Relaxed structures from a DFT study of these cases:
- tetrakis(dimethylamido)titanium adsorbed on amorphous Si3N4 with 4.3 NH2 and 4.3 NH per nm²
- the reaction N-H* + Ti(NMe2)4 → N-Ti(NMe2)3* + HNMe2 (Ti(NMe2)4 = tetrakis(dimethylamido)titanium) on amorphous Si3N4 with 4.3 NH2 and 4.3 NH per nm²

They can include metastable forms and reference structures, such as a clean host or a free molecule. Learned potentials proposed many of the starting structures, and made any amorphous part.

A slab (C8H52N50Si31Ti), relaxed in r2SCAN+rVV10 with the first 39 atoms held:
142
Lattice="10.7284 0 0 0.5929 10.8538 0 0 0 32.5" pbc="T T F"
H 2.188 4.547 6
H 5.754 2.33 6.18
H 10.494 4.26 6.169
H 3.997 7.335 6.398
H 6.981 8.052 6.418
H 3.483 2.948 6.589
H 6.258 10.457 6.727
H 5.228 4.858 6.786
Si 1.007 4.578 6.898
H 1.956 8.568 7.009
H 10.335 1.802 7.178
N 3.734 6.919 7.282
Si 5.192 1.868 7.478
N 3.711 2.662 7.536
N 8.811 6.255 7.483
H 2.967 10.382 7.474
N 5.474 0.144 7.553
H 8.732 0.884 7.606
H 11.187 8.916 7.608
N 0.959 6.191 7.706
Si 7.428 7.49 7.714
N 8.138 0.096 7.828
Si 4.791 5.75 7.882
Si 2.231 7.385 7.867
N 10.335 8.554 8.019
N 1.193 3.546 8.276
Si 10.277 6.88 8.401
N 3.258 10.443 8.433
Si 10.619 2.415 8.501
N 6.178 6.616 8.522
Si 6.696 0.455 8.708
N 6.376 2.136 8.84
Si 2.89 3.427 8.774
Si 9.291 9.658 8.783
Si 8.696 4.95 8.914
N 7.897 8.588 8.904
N 9.094 3.269 8.985
N 3.942 4.813 9.137
N 2.371 7.853 9.543
Si 2.261 0.795 9.616
N 0.539 1.138 9.563
Si 3.485 9.261 9.627
Si 7.495 3.03 9.839
N 9.803 5.959 9.788
N 7.274 4.741 9.891
N 3.077 2.262 9.999
N 4.978 8.621 9.987
Si 6.637 8.917 10.037
Si 6.425 6.201 10.216
N 7.1 10.531 10.345
N 9.643 10.52 10.315
Si 3.916 5.099 10.821
N 3.425 10.559 10.807
Si 10.522 0.268 10.899
Si 1.962 7.069 11.098
N 7.034 7.592 11.097
N 5.013 6.282 11.248
N 2.291 5.347 11.266
N 7.785 2.462 11.461
Si 10.038 5.743 11.452
Si 8.423 10.336 11.511
Si 3.65 2.448 11.624
N 4.63 3.794 11.6
Si 4.701 7.944 11.605
N 0.964 9.683 11.612
N 10.531 4.115 11.839
N 11.11 7.056 11.759
N 3.034 7.994 12.135
N 4.738 1.27 12.246
N 10.476 1.356 12.272
Si 9.431 2.777 12.28
Si 4.376 10.707 12.261
Si 1.469 4.265 12.4
Si 10.637 8.576 12.422
N 8.961 8.864 12.374
Si 6.447 1.774 12.547
H 5.074 4.042 12.476
N 8.726 6.025 12.512
Si 7.917 7.51 12.545
N 2.222 2.694 12.585
N 5.249 9.277 12.579
Si 2.146 9.366 12.837
N 7.379 0.386 12.898
Si 1.265 1.398 13.226
H 8.589 5.332 13.241
N 2.941 10.832 13.316
H 5.847 9.116 13.382
H 7.881 10.684 13.736
N 6.199 2.831 13.87
N 8.998 3.206 13.91
N 0.862 8.812 13.877
N 1.63 4.984 13.957
N 7.006 7.654 13.997
H 1.327 5.942 14.068
H 6.874 3.515 14.174
H 6.283 6.974 14.189
H 5.314 2.856 14.349
H 8.531 2.464 14.42
H 9.842 3.427 14.43
H 0.959 8.155 14.637
N 0.78 1.825 14.835
H 1.37 4.419 14.753
H 3.798 7.31 14.778
H 7.474 7.874 14.875
H 10.73 1.272 15.175
H 9.27 9.325 15.341
H 5.941 9.942 15.284
H 5.324 5.49 15.413
H 1.538 1.727 15.502
H 3.935 0.094 15.597
H 5.574 0.757 15.83
C 3.768 7.608 15.838
H 3.58 8.682 15.886
H 9.254 6.852 16.013
C 5.542 10.714 15.957
H 2.904 7.089 16.285
C 8.844 9.521 16.338
H 8.238 10.428 16.281
C 5.267 5.85 16.454
N 4.994 7.267 16.528
N 8.056 8.409 16.832
H 4.474 5.261 16.941
H 6.212 5.603 16.947
C 8.866 7.217 16.98
H 9.697 9.732 17.003
N 5.549 10.234 17.324
H 8.288 6.406 17.43
Ti 6.202 8.463 17.43
H 9.735 7.402 17.629
H 3.405 0.608 18.043
C 4.447 0.336 18.272
H 5.034 1.266 18.264
H 4.431 6.79 19.214
N 6.188 7.922 19.261
H 5.069 10.772 19.278
H 7.987 8.932 19.631
C 5.207 7.089 19.918
C 7.251 8.322 20.158
H 5.666 6.18 20.339
H 7.772 7.451 20.585
H 4.726 7.621 20.753
H 6.862 8.913 21

A slab (C8H52N50Si31Ti), relaxed in r2SCAN+rVV10 with the first 39 atoms held:
142
Lattice="10.7284 0 0 0.5929 10.8538 0 0 0 32.5" pbc="T T F"
H 2.188 4.547 6
H 5.754 2.33 6.18
H 10.494 4.26 6.169
H 3.997 7.335 6.398
H 6.981 8.052 6.418
H 3.483 2.948 6.589
H 6.258 10.457 6.727
H 5.228 4.858 6.786
Si 1.007 4.578 6.898
H 1.956 8.568 7.009
H 10.335 1.802 7.178
N 3.734 6.919 7.282
Si 5.192 1.868 7.478
N 3.711 2.662 7.536
N 8.811 6.255 7.483
H 2.967 10.382 7.474
N 5.474 0.144 7.553
H 8.732 0.884 7.606
H 11.187 8.916 7.608
N 0.959 6.191 7.706
Si 7.428 7.49 7.714
N 8.138 0.096 7.828
Si 4.791 5.75 7.882
Si 2.231 7.385 7.867
N 10.335 8.554 8.019
N 1.193 3.546 8.276
Si 10.277 6.88 8.401
N 3.258 10.443 8.433
Si 10.619 2.415 8.501
N 6.178 6.616 8.522
Si 6.696 0.455 8.708
N 6.376 2.136 8.84
Si 2.89 3.427 8.774
Si 9.291 9.658 8.783
Si 8.696 4.95 8.914
N 7.897 8.588 8.904
N 9.094 3.269 8.985
N 3.942 4.813 9.137
N 2.371 7.853 9.543
Si 2.253 0.796 9.613
N 0.533 1.143 9.569
Si 3.473 9.263 9.639
Si 7.494 3.03 9.848
N 9.789 5.977 9.783
N 7.279 4.749 9.904
N 3.077 2.26 9.993
N 4.975 8.641 9.988
Si 6.623 8.934 10.007
Si 6.408 6.203 10.217
N 7.105 10.533 10.341
N 9.656 10.511 10.31
Si 3.926 5.073 10.826
N 3.394 10.563 10.81
Si 10.528 0.271 10.916
Si 2.007 7.062 11.111
N 6.938 7.646 11.147
N 4.999 6.272 11.227
N 2.312 5.331 11.298
Si 10.042 5.751 11.436
N 7.779 2.454 11.469
Si 8.436 10.291 11.49
Si 3.644 2.437 11.62
N 4.649 3.768 11.6
Si 4.787 7.946 11.627
N 0.95 9.682 11.647
N 0.413 7.032 11.75
N 10.512 4.113 11.775
N 3.082 8.01 12.138
N 4.714 1.242 12.236
N 10.469 1.357 12.29
Si 9.436 2.774 12.271
N 8.971 8.816 12.331
Si 4.316 10.698 12.282
Si 1.426 4.235 12.374
Si 10.644 8.538 12.409
Si 6.428 1.734 12.531
H 5.087 4.007 12.484
N 8.75 6.041 12.52
N 2.21 2.695 12.568
Si 7.89 7.491 12.567
N 5.22 9.285 12.692
H 6.183 9.584 12.83
N 7.258 0.265 12.859
Si 2.138 9.333 12.859
H 8.441 5.255 13.083
Si 1.28 1.403 13.29
N 2.897 10.81 13.327
H 7.595 0.01 13.774
N 6.23 2.783 13.857
N 9.048 3.287 13.89
N 0.875 8.686 13.892
N 1.298 4.787 14.014
N 6.962 7.415 13.997
H 6.963 3.4 14.174
H 0.963 5.724 14.201
H 6.236 8.067 14.245
H 9.845 3.78 14.285
H 1.059 7.824 14.401
H 8.768 2.562 14.539
H 5.464 2.659 14.498
H 2.111 4.609 14.59
H 7.357 6.961 14.805
N 0.998 1.73 14.934
H 4.206 7.751 14.873
H 9.753 9.916 15.037
H 0.619 2.619 15.216
H 9.624 6.042 15.305
H 9.483 7.805 15.297
H 4.46 10.204 15.42
H 9.022 0.757 15.504
H 0.67 0.961 15.515
H 3.094 6.806 15.865
C 9.748 6.949 15.92
C 3.764 7.67 15.876
C 9.694 10.583 15.898
N 3.044 8.872 16.233
N 11.097 7.069 16.424
C 3.908 10.024 16.351
H 8.761 10.377 16.449
H 2.735 0.071 16.559
H 4.579 7.46 16.587
H 0.653 4.99 16.658
H 9.008 6.886 16.737
Ti 1.214 8.809 16.749
N 10.869 10.446 16.732
C 0.713 5.922 17.242
H 4.643 9.884 17.161
H 10.246 1.598 17.397
H 1.728 6.01 17.633
C 10.257 0.572 17.8
H 10.761 5.811 18.1
H 0.408 0.467 18.435
H 9.36 0.472 18.431
N 1.511 8.666 18.632
H 3.593 8.576 18.748
H 10.15 8.644 18.868
C 2.721 8.516 19.397
C 11.062 8.566 19.468
H 2.748 7.547 19.921
H 11.029 7.608 20.007
H 2.812 9.295 20.17
H 11.031 9.366 20.223

A slab (C8H52N50Si31Ti), relaxed in r2SCAN+rVV10 with the first 39 atoms held:
142
Lattice="10.7284 0 0 0.5929 10.8538 0 0 0 32.5" pbc="T T F"
H 2.188 4.547 6
H 5.754 2.33 6.18
H 10.494 4.26 6.169
H 3.997 7.335 6.398
H 6.981 8.052 6.418
H 3.483 2.948 6.589
H 6.258 10.457 6.727
H 5.228 4.858 6.786
Si 1.007 4.578 6.898
H 1.956 8.568 7.009
H 10.335 1.802 7.178
N 3.734 6.919 7.282
Si 5.192 1.868 7.478
N 3.711 2.662 7.536
N 8.811 6.255 7.483
H 2.967 10.382 7.474
N 5.474 0.144 7.553
H 8.732 0.884 7.606
H 11.187 8.916 7.608
N 0.959 6.191 7.706
Si 7.428 7.49 7.714
N 8.138 0.096 7.828
Si 4.791 5.75 7.882
Si 2.231 7.385 7.867
N 10.335 8.554 8.019
N 1.193 3.546 8.276
Si 10.277 6.88 8.401
N 3.258 10.443 8.433
Si 10.619 2.415 8.501
N 6.178 6.616 8.522
Si 6.696 0.455 8.708
N 6.376 2.136 8.84
Si 2.89 3.427 8.774
Si 9.291 9.658 8.783
Si 8.696 4.95 8.914
N 7.897 8.588 8.904
N 9.094 3.269 8.985
N 3.942 4.813 9.137
N 2.371 7.853 9.543
Si 2.244 0.799 9.607
N 0.529 1.135 9.584
Si 3.467 9.27 9.644
Si 7.491 3.034 9.838
N 9.784 5.981 9.781
N 7.279 4.751 9.903
N 3.074 2.26 9.987
N 4.972 8.646 9.996
Si 6.626 8.928 10.012
Si 6.41 6.207 10.218
N 7.127 10.531 10.333
N 9.708 10.457 10.328
Si 3.916 5.084 10.828
N 3.368 10.569 10.806
Si 10.573 0.225 10.967
Si 1.994 7.091 11.12
N 6.963 7.634 11.139
N 5.001 6.277 11.233
N 2.301 5.347 11.309
Si 10.032 5.766 11.431
N 7.768 2.455 11.456
Si 8.451 10.291 11.485
Si 3.636 2.442 11.612
N 4.638 3.775 11.598
Si 4.753 7.949 11.63
N 0.394 7.06 11.732
N 10.489 4.124 11.761
N 0.995 9.716 11.866
N 4.699 1.241 12.221
Si 9.417 2.781 12.247
N 3.068 7.995 12.162
N 10.457 1.384 12.282
N 8.956 8.83 12.34
Si 4.272 10.705 12.274
Si 1.404 4.233 12.353
Si 10.634 8.557 12.426
Si 6.409 1.732 12.508
H 5.079 4.001 12.484
N 8.748 6.041 12.533
N 2.201 2.705 12.559
Si 7.901 7.502 12.572
N 5.203 9.295 12.675
N 7.259 0.282 12.839
H 6.166 9.607 12.768
H 8.461 5.257 13.107
Si 2.232 9.218 13.213
N 2.3 0.011 13.346
Si 1.248 1.401 13.251
N 6.213 2.802 13.83
H 8.101 10.821 13.761
N 9.044 3.244 13.894
N 1.215 4.743 14.004
N 0.742 8.491 13.986
N 7.085 7.504 14.079
H 7.011 3.309 14.189
H 0.725 5.594 14.243
H 0.918 7.505 14.186
H 9.835 3.764 14.27
H 6.312 8.121 14.273
H 8.853 2.466 14.516
H 5.499 2.603 14.512
H 4.48 7.257 14.511
H 2.014 4.625 14.61
H 6.989 6.631 14.573
H 2.837 6.658 14.579
H 10.097 10.598 14.55
N 0.826 1.624 14.911
C 3.531 7.355 15.048
N 3.028 8.731 14.99
H 4.927 9.682 14.996
H 0.423 2.508 15.183
H 8.63 9.882 15.284
H 1.606 1.423 15.523
C 9.565 10.437 15.484
C 4.033 9.599 15.622
H 9.352 7.346 15.832
H 3.637 10.601 15.762
H 8.694 0.573 15.885
H 9.661 5.604 15.856
H 3.71 7.049 16.089
Ti 1.175 8.603 16.189
C 9.851 6.551 16.386
N 10.368 9.716 16.432
N 0.555 6.795 16.489
H 4.318 9.193 16.596
H 0.91 4.735 16.689
H 2.294 5.758 17.082
C 1.207 5.688 17.151
H 9.38 6.466 17.377
H 0.892 0.296 17.574
H 8.709 9.223 17.637
C 9.709 9.673 17.724
N 2.048 9.147 17.829
H 9.574 10.686 18.133
H 2.554 0.07 18.171
H 0.937 5.629 18.217
C 2.116 10.538 18.221
H 2.797 7.28 18.448
H 10.286 9.088 18.44
C 2.836 8.333 18.723
H 3.895 8.64 18.734
H 1.778 10.67 19.26
H 2.473 8.419 19.759

A slab (C8H52N50Si31Ti), relaxed in r2SCAN+rVV10 with the first 39 atoms held:
142
Lattice="10.7284 0 0 0.5929 10.8538 0 0 0 32.5" pbc="T T F"
H 2.188 4.547 6
H 5.754 2.33 6.18
H 10.494 4.26 6.169
H 3.997 7.335 6.398
H 6.981 8.052 6.418
H 3.483 2.948 6.589
H 6.258 10.457 6.727
H 5.228 4.858 6.786
Si 1.007 4.578 6.898
H 1.956 8.568 7.009
H 10.335 1.802 7.178
N 3.734 6.919 7.282
Si 5.192 1.868 7.478
N 3.711 2.662 7.536
N 8.811 6.255 7.483
H 2.967 10.382 7.474
N 5.474 0.144 7.553
H 8.732 0.884 7.606
H 11.187 8.916 7.608
N 0.959 6.191 7.706
Si 7.428 7.49 7.714
N 8.138 0.096 7.828
Si 4.791 5.75 7.882
Si 2.231 7.385 7.867
N 10.335 8.554 8.019
N 1.193 3.546 8.276
Si 10.277 6.88 8.401
N 3.258 10.443 8.433
Si 10.619 2.415 8.501
N 6.178 6.616 8.522
Si 6.696 0.455 8.708
N 6.376 2.136 8.84
Si 2.89 3.427 8.774
Si 9.291 9.658 8.783
Si 8.696 4.95 8.914
N 7.897 8.588 8.904
N 9.094 3.269 8.985
N 3.942 4.813 9.137
N 2.371 7.853 9.543
Si 2.26 0.795 9.616
N 0.538 1.136 9.561
Si 3.485 9.261 9.629
Si 7.495 3.03 9.837
N 9.805 5.956 9.786
N 7.274 4.741 9.892
N 3.075 2.261 9.998
N 4.98 8.626 9.998
Si 6.639 8.918 10.039
Si 6.426 6.2 10.216
N 7.101 10.531 10.345
N 9.643 10.518 10.317
Si 3.919 5.099 10.823
N 3.424 10.558 10.808
Si 10.523 0.267 10.898
Si 1.962 7.072 11.097
N 7.037 7.592 11.099
N 5.014 6.284 11.249
N 2.296 5.351 11.272
Si 10.041 5.741 11.45
N 7.786 2.459 11.456
Si 8.423 10.335 11.513
Si 3.652 2.451 11.622
N 4.634 3.794 11.596
Si 4.701 7.946 11.613
N 0.96 9.682 11.613
N 11.106 7.058 11.75
N 10.531 4.111 11.836
N 3.033 7.998 12.133
N 4.739 1.27 12.238
N 10.481 1.354 12.27
Si 9.432 2.771 12.272
Si 4.376 10.707 12.263
Si 1.468 4.27 12.401
Si 10.639 8.572 12.429
N 8.96 8.862 12.383
Si 6.447 1.775 12.54
H 5.083 4.023 12.476
N 8.727 6.02 12.509
Si 7.92 7.506 12.544
N 2.226 2.703 12.585
N 5.259 9.278 12.59
Si 2.143 9.371 12.833
N 7.382 0.389 12.898
Si 1.271 1.406 13.224
H 8.574 5.313 13.22
N 2.941 10.835 13.315
H 5.773 9.123 13.451
H 7.853 10.675 13.724
N 6.183 2.857 13.838
N 8.994 3.192 13.904
N 1.601 5.029 13.944
N 0.873 8.797 13.878
H 1.418 6.024 13.966
N 7.032 7.627 14.035
H 6.897 3.465 14.207
H 6.376 6.882 14.238
H 8.538 2.43 14.397
H 5.362 2.764 14.412
H 9.853 3.373 14.417
H 1.017 8.119 14.615
H 1.159 4.588 14.742
N 0.784 1.868 14.82
H 7.619 7.762 14.849
H 3.73 8.012 14.757
H 0.081 1.262 15.226
H 3.943 6.337 15.253
H 9.684 5.783 15.355
H 1.56 1.926 15.47
H 3.249 4.208 15.589
C 3.844 7.357 15.632
H 10.422 7.23 16.069
H 4.785 7.648 16.127
H 2.298 9.495 16.077
C 10.015 6.243 16.299
H 4.813 3.928 16.386
C 3.72 3.821 16.498
N 2.712 7.471 16.53
H 3.513 2.738 16.551
H 10.071 3.57 16.57
H 9.117 6.388 16.922
C 2.51 8.849 16.94
N 10.997 5.433 16.986
C 10.449 4.163 17.415
H 3.406 9.257 17.437
Ti 2.021 5.984 17.547
H 1.672 8.926 17.637
N 3.246 4.505 17.682
H 0.483 3.569 17.924
H 9.608 4.306 18.112
C 3.817 3.941 18.883
H 4.917 4.004 18.876
H 3.559 2.876 18.989
N 1.709 6.608 19.315
H 3.73 7.183 19.302
H 10.413 6.196 19.601
H 3.451 4.465 19.766
C 2.851 7.227 19.955
C 0.52 6.657 20.127
H 2.662 8.284 20.19
H 10.972 7.694 20.372
H 3.113 6.72 20.896
H 0.661 6.129 21.082

A slab (C8H52N50Si31Ti), relaxed in r2SCAN+rVV10 with the first 39 atoms held:
142
Lattice="10.7284 0 0 0.5929 10.8538 0 0 0 32.5" pbc="T T F"
H 2.188 4.547 6
H 5.754 2.33 6.18
H 10.494 4.26 6.169
H 3.997 7.335 6.398
H 6.981 8.052 6.418
H 3.483 2.948 6.589
H 6.258 10.457 6.727
H 5.228 4.858 6.786
Si 1.007 4.578 6.898
H 1.956 8.568 7.009
H 10.335 1.802 7.178
N 3.734 6.919 7.282
Si 5.192 1.868 7.478
N 3.711 2.662 7.536
N 8.811 6.255 7.483
H 2.967 10.382 7.474
N 5.474 0.144 7.553
H 8.732 0.884 7.606
H 11.187 8.916 7.608
N 0.959 6.191 7.706
Si 7.428 7.49 7.714
N 8.138 0.096 7.828
Si 4.791 5.75 7.882
Si 2.231 7.385 7.867
N 10.335 8.554 8.019
N 1.193 3.546 8.276
Si 10.277 6.88 8.401
N 3.258 10.443 8.433
Si 10.619 2.415 8.501
N 6.178 6.616 8.522
Si 6.696 0.455 8.708
N 6.376 2.136 8.84
Si 2.89 3.427 8.774
Si 9.291 9.658 8.783
Si 8.696 4.95 8.914
N 7.897 8.588 8.904
N 9.094 3.269 8.985
N 3.942 4.813 9.137
N 2.371 7.853 9.543
Si 2.261 0.795 9.616
N 0.539 1.138 9.563
Si 3.483 9.261 9.627
Si 7.496 3.029 9.84
N 9.802 5.961 9.788
N 7.275 4.741 9.895
N 3.076 2.263 10
N 4.977 8.624 9.986
Si 6.635 8.918 10.033
Si 6.422 6.2 10.214
N 7.101 10.53 10.343
N 9.644 10.523 10.314
Si 3.917 5.096 10.823
N 3.424 10.558 10.807
Si 10.524 0.268 10.898
Si 1.966 7.069 11.102
N 7.025 7.593 11.095
N 5.01 6.282 11.247
N 2.293 5.345 11.271
N 7.787 2.457 11.461
Si 10.043 5.744 11.452
Si 8.425 10.332 11.507
Si 3.653 2.449 11.625
N 4.634 3.793 11.599
Si 4.706 7.946 11.605
N 0.964 9.682 11.61
N 10.529 4.111 11.827
N 0.386 7.054 11.76
N 3.038 7.996 12.139
N 4.74 1.268 12.24
N 10.48 1.355 12.272
Si 9.434 2.774 12.275
Si 4.376 10.706 12.261
Si 1.465 4.263 12.399
Si 10.635 8.574 12.421
N 8.96 8.854 12.36
Si 6.449 1.765 12.545
H 5.085 4.032 12.475
N 8.746 6.036 12.527
Si 7.91 7.506 12.539
N 2.225 2.698 12.588
N 5.253 9.278 12.582
Si 2.144 9.368 12.836
N 7.382 0.377 12.897
Si 1.269 1.399 13.228
H 8.547 5.31 13.207
N 2.942 10.833 13.315
H 5.865 9.156 13.382
H 7.862 10.661 13.724
N 6.198 2.828 13.859
N 9.001 3.206 13.907
N 0.858 8.818 13.875
N 1.591 4.979 13.962
H 6.128 7.055 14.013
N 6.965 7.623 13.976
H 1.222 5.913 14.076
H 6.893 3.479 14.187
H 8.553 2.454 14.421
H 5.342 2.807 14.386
H 9.845 3.443 14.42
H 4.526 5.656 14.547
H 0.956 8.157 14.632
H 1.344 4.39 14.747
N 0.785 1.826 14.838
H 7.441 7.491 14.866
H 10.734 1.273 15.176
H 3.153 7.562 15.319
H 4.856 9.518 15.307
H 5.349 0.061 15.384
H 1.544 1.715 15.501
H 5.938 5.182 15.529
C 4.904 5.529 15.575
H 9.554 7.531 15.628
H 4.29 4.731 16.022
C 5.293 10.254 15.983
H 8.591 5.29 16.281
N 4.818 6.753 16.333
C 3.479 7.306 16.339
H 8.811 8.987 16.314
H 3.879 0.026 16.369
C 9.083 7.953 16.532
H 2.749 6.593 16.75
N 7.916 7.194 16.92
H 3.435 8.218 16.945
N 6.026 9.615 17.051
C 8.229 5.804 17.186
Ti 6.116 7.726 17.34
H 9.852 7.953 17.32
H 6.674 0.409 17.485
H 7.341 5.27 17.54
H 9.003 5.703 17.961
C 6.571 10.572 17.985
H 5.189 0.331 18.449
H 7.117 10.07 18.787
H 3.915 6.614 19.073
N 5.886 7.316 19.204
H 7.852 7.873 19.675
C 4.693 6.781 19.819
C 6.94 7.527 20.169
H 4.893 5.819 20.317
H 4.29 7.462 20.585
H 7.185 6.598 20.707
H 6.66 8.275 20.926

A slab (H28N46Si31), relaxed in r2SCAN+rVV10 with the first 39 atoms held:
105
Lattice="10.7284 0 0 0.5929 10.8538 0 0 0 32.5" pbc="T T F"
H 2.188 4.547 6
H 5.754 2.33 6.18
H 10.494 4.26 6.169
H 3.997 7.335 6.398
H 6.981 8.052 6.418
H 3.483 2.948 6.589
H 6.258 10.457 6.727
H 5.228 4.858 6.786
Si 1.007 4.578 6.898
H 1.956 8.568 7.009
H 10.335 1.802 7.178
N 3.734 6.919 7.282
Si 5.192 1.868 7.478
N 3.711 2.662 7.536
N 8.811 6.255 7.483
H 2.967 10.382 7.474
N 5.474 0.144 7.553
H 8.732 0.884 7.606
H 11.187 8.916 7.608
N 0.959 6.191 7.706
Si 7.428 7.49 7.714
N 8.138 0.096 7.828
Si 4.791 5.75 7.882
Si 2.231 7.385 7.867
N 10.335 8.554 8.019
N 1.193 3.546 8.276
Si 10.277 6.88 8.401
N 3.258 10.443 8.433
Si 10.619 2.415 8.501
N 6.178 6.616 8.522
Si 6.696 0.455 8.708
N 6.376 2.136 8.84
Si 2.89 3.427 8.774
Si 9.291 9.658 8.783
Si 8.696 4.95 8.914
N 7.897 8.588 8.904
N 9.094 3.269 8.985
N 3.942 4.813 9.137
N 2.371 7.853 9.543
Si 2.26 0.795 9.616
N 0.538 1.137 9.562
Si 3.485 9.261 9.629
Si 7.496 3.029 9.838
N 9.803 5.959 9.787
N 7.273 4.74 9.891
N 3.076 2.261 9.996
N 4.979 8.625 10.001
Si 6.639 8.916 10.04
Si 6.424 6.199 10.216
N 7.1 10.53 10.344
N 9.643 10.519 10.316
Si 3.916 5.1 10.822
N 3.425 10.559 10.807
Si 10.523 0.268 10.898
Si 1.961 7.07 11.101
N 7.041 7.587 11.096
N 5.013 6.284 11.249
N 2.29 5.348 11.266
Si 10.039 5.742 11.449
N 7.787 2.46 11.458
Si 8.422 10.339 11.511
Si 3.652 2.448 11.62
N 4.63 3.793 11.596
Si 4.697 7.944 11.616
N 0.963 9.683 11.612
N 10.531 4.113 11.832
N 11.107 7.057 11.76
N 3.031 7.994 12.142
N 4.74 1.269 12.238
N 10.478 1.355 12.27
Si 9.434 2.775 12.275
Si 4.377 10.705 12.261
Si 1.47 4.263 12.396
Si 10.634 8.578 12.424
N 8.956 8.865 12.378
Si 6.447 1.776 12.541
H 5.077 4.028 12.475
N 8.725 6.02 12.51
Si 7.92 7.506 12.541
N 2.223 2.694 12.58
N 5.264 9.277 12.586
Si 2.143 9.368 12.839
N 7.383 0.392 12.899
Si 1.268 1.398 13.224
H 8.593 5.325 13.236
N 2.944 10.831 13.316
H 5.75 9.113 13.46
H 7.841 10.671 13.718
N 6.191 2.854 13.842
N 9.001 3.203 13.908
N 0.857 8.815 13.877
N 1.617 4.979 13.955
N 7.038 7.629 14.036
H 1.298 5.931 14.065
H 6.901 3.48 14.188
H 6.424 6.856 14.268
H 8.554 2.447 14.415
H 5.351 2.806 14.393
H 9.847 3.431 14.422
H 0.963 8.148 14.627
H 1.361 4.407 14.747
N 0.782 1.826 14.832
H 7.624 7.822 14.838
H 10.73 1.274 15.168
H 1.539 1.717 15.498

A slab (C6H45N49Si31Ti), relaxed in r2SCAN+rVV10 with the first 39 atoms held:
132
Lattice="10.7284 0 0 0.5929 10.8538 0 0 0 32.5" pbc="T T F"
H 2.188 4.547 6
H 5.754 2.33 6.18
H 10.494 4.26 6.169
H 3.997 7.335 6.398
H 6.981 8.052 6.418
H 3.483 2.948 6.589
H 6.258 10.457 6.727
H 5.228 4.858 6.786
Si 1.007 4.578 6.898
H 1.956 8.568 7.009
H 10.335 1.802 7.178
N 3.734 6.919 7.282
Si 5.192 1.868 7.478
N 3.711 2.662 7.536
N 8.811 6.255 7.483
H 2.967 10.382 7.474
N 5.474 0.144 7.553
H 8.732 0.884 7.606
H 11.187 8.916 7.608
N 0.959 6.191 7.706
Si 7.428 7.49 7.714
N 8.138 0.096 7.828
Si 4.791 5.75 7.882
Si 2.231 7.385 7.867
N 10.335 8.554 8.019
N 1.193 3.546 8.276
Si 10.277 6.88 8.401
N 3.258 10.443 8.433
Si 10.619 2.415 8.501
N 6.178 6.616 8.522
Si 6.696 0.455 8.708
N 6.376 2.136 8.84
Si 2.89 3.427 8.774
Si 9.291 9.658 8.783
Si 8.696 4.95 8.914
N 7.897 8.588 8.904
N 9.094 3.269 8.985
N 3.942 4.813 9.137
N 2.371 7.853 9.543
Si 2.254 0.794 9.614
N 0.531 1.134 9.563
Si 3.485 9.261 9.631
Si 7.498 3.029 9.837
N 9.805 5.958 9.786
N 7.273 4.738 9.888
N 3.069 2.26 9.997
N 4.981 8.634 10.011
Si 6.643 8.913 10.039
Si 6.429 6.2 10.215
N 7.096 10.53 10.344
N 9.636 10.511 10.327
Si 3.916 5.103 10.822
N 3.415 10.56 10.808
Si 10.516 0.265 10.902
Si 1.96 7.07 11.102
N 7.053 7.585 11.084
N 5.016 6.285 11.246
N 2.289 5.349 11.269
Si 10.033 5.743 11.45
N 7.792 2.459 11.458
Si 8.41 10.337 11.523
Si 3.646 2.453 11.62
N 4.625 3.795 11.593
Si 4.708 7.943 11.618
N 0.953 9.68 11.623
N 10.528 4.114 11.837
N 11.103 7.057 11.76
N 3.038 7.993 12.141
N 4.734 1.275 12.238
N 10.478 1.353 12.276
Si 9.434 2.774 12.278
Si 4.374 10.71 12.254
Si 1.466 4.265 12.4
Si 10.622 8.571 12.433
N 8.937 8.863 12.407
Si 6.443 1.784 12.534
H 5.084 4.022 12.47
N 8.717 6.015 12.506
N 2.219 2.695 12.585
Si 7.893 7.497 12.562
N 5.279 9.287 12.582
Si 2.144 9.362 12.836
N 7.363 0.395 12.909
Si 1.269 1.395 13.228
H 8.617 5.341 13.257
N 2.945 10.826 13.318
H 5.607 9.121 13.525
H 7.734 10.648 13.697
N 6.19 2.9 13.809
N 9.008 3.183 13.919
N 0.871 8.792 13.88
N 1.611 4.979 13.962
N 6.976 7.453 14.025
H 1.26 5.919 14.078
H 6.502 6.546 14.071
H 6.936 3.476 14.171
H 8.582 2.41 14.421
H 5.383 2.819 14.405
H 9.854 3.421 14.428
H 0.997 8.103 14.607
H 1.366 4.395 14.75
H 4.117 7.588 14.67
N 0.792 1.819 14.841
H 9.492 10.589 14.974
H 10.737 1.276 15.185
H 9.565 8.909 15.45
H 1.552 1.704 15.502
C 3.939 7.916 15.695
H 3.271 8.79 15.658
H 6.849 1.08 15.752
Ti 7.003 8.131 15.833
C 9.201 9.889 15.769
N 7.767 9.863 15.978
H 3.399 7.108 16.214
H 8.102 4.86 16.342
H 6.445 5.493 16.366
N 5.177 8.237 16.366
C 6.642 0.263 16.458
H 5.561 0.193 16.582
H 9.738 10.161 16.691
C 7.408 5.52 16.888
N 7.904 6.877 16.976
H 9.94 6.388 17.278
H 7.088 0.543 17.424
C 9.123 6.971 17.735
H 9.454 8.008 17.81
C 4.977 8.561 17.765
H 7.246 5.084 17.886
H 4.334 9.445 17.879
H 4.504 7.731 18.31
H 5.931 8.78 18.255
H 8.989 6.588 18.758
